Relaxed surfaces of GaSnBi (I4mm)

Miller indices refer to the conventional cell with roughly a = 3.6 Å, c = 12.4 Å. A slab's termination, or an adsorbate's site, needn't be the most stable one. Unless it was free, the lattice is the bulk crystal's, which may come from another functional.

A (001) slab (3 Bi, 3 Ga and 3 Sn atoms), relaxed in r2SCAN+rVV10 with the first 3 atoms held:
9
Lattice="3.5388 0 0 0 3.5388 0 0 0 30.1306" pbc="T T F"
Sn 1.769 1.769 13.299
Ga 0 0 14.949
Bi 1.769 1.769 16.832
Sn 0 0 7.284
Ga 1.769 1.769 8.838
Bi 0 0 10.585
Sn 0 0 19.55
Ga 1.769 1.769 21.153
Bi 0 0 22.89

A (105) slab (8 Bi, 8 Ga and 8 Sn atoms), relaxed in r2SCAN+rVV10 with the first 10 atoms held:
24
Lattice="3.5388 0 0 -1.7694 10.7285 0 0 0 29.3842" pbc="T T F"
Ga 0 9.784 11.593
Bi 0 1.58 12.145
Sn 1.769 4.473 13.235
Ga 0 6.866 13.595
Bi 1.769 9.39 14.147
Sn 1.769 1.555 15.237
Ga 0 3.947 15.597
Bi 1.769 6.472 16.149
Sn 0 9.365 17.239
Ga 0 1.029 17.599
Ga 1.783 4.565 7.251
Bi 0.01 6.934 7.628
Sn 0.013 2.347 7.853
Sn 1.782 9.398 8.969
Ga 1.784 0.981 9.688
Bi 0.008 4.769 9.917
Sn 1.768 7.404 11.288
Bi 1.763 3.573 18.202
Sn -0.009 6.673 19.042
Ga 1.765 8.954 19.732
Bi 1.769 0.703 20.108
Sn 0.003 4.057 20.883
Ga 1.77 6.381 21.443
Bi -0.004 8.603 22.176

A (107) slab (10 Bi, 10 Ga and 10 Sn atoms), relaxed in r2SCAN+rVV10 with the first 14 atoms held:
30
Lattice="3.5388 0 0 -1.7694 13.7927 0 0 0 30.0892" pbc="T T F"
Sn 1.769 6.203 11.901
Bi 0 0.321 11.959
Ga 0 8.518 12.604
Sn 1.769 3.026 13.458
Bi 1.769 10.936 13.517
Ga 0 5.34 14.161
Sn 0 13.64 15.015
Bi 1.769 7.758 15.074
Ga 0 2.163 15.718
Bi 1.769 4.58 16.631
Sn 0 10.463 16.573
Ga 1.769 12.777 17.276
Sn 0 7.285 18.13
Bi 1.769 1.402 18.188
Ga 1.793 3.67 7.973
Sn 0.09 1.135 8.24
Sn 1.789 11.28 8.233
Bi 0.031 6.098 8.812
Ga 0.055 13.134 9.699
Sn 1.715 8.775 9.931
Bi 0.024 3.291 10.525
Ga -0.052 10.878 10.983
Ga 1.767 9.629 18.847
Sn -0.01 4.493 19.757
Bi 0.007 12.135 19.763
Ga 1.759 6.738 20.658
Sn 0.003 1.173 20.877
Bi -0.007 9.087 21.236
Ga 1.76 3.285 21.847
Bi -0.022 5.434 22.826

A (102) slab (10 Bi, 10 Ga and 10 Sn atoms), relaxed in r2SCAN+rVV10 with the first 12 atoms held:
30
Lattice="3.5388 0 0 0 14.0506 0 0 0 29.0478" pbc="T T F"
Sn 1.769 8.168 11.816
Bi 0 5.086 12.067
Ga 1.769 2.568 12.647
Sn 0 0.252 13.344
Bi 1.769 11.22 13.595
Ga 0 8.702 14.175
Sn 1.769 6.386 14.873
Bi 0 3.303 15.124
Ga 1.769 0.786 15.704
Sn 0 12.52 16.401
Bi 1.769 9.437 16.652
Ga 0 6.92 17.232
Sn 0 1.394 6.99
Bi 1.769 12.72 7.298
Ga 1.769 3.093 8.482
Ga 0 10.613 8.591
Sn 1.769 8.275 8.854
Bi 0 5.413 8.969
Sn 0 1.7 10.354
Bi 1.769 13.027 10.382
Ga 0 10.474 11.196
Sn 1.769 4.559 17.628
Bi 0 1.417 18.33
Ga 1.769 12.959 18.811
Sn 0 10.592 19.289
Bi 1.769 7.727 19.694
Ga 0 5.37 19.853
Sn 1.769 3.085 20.523
Bi 0 0.075 21.243
Ga 1.769 11.68 21.409
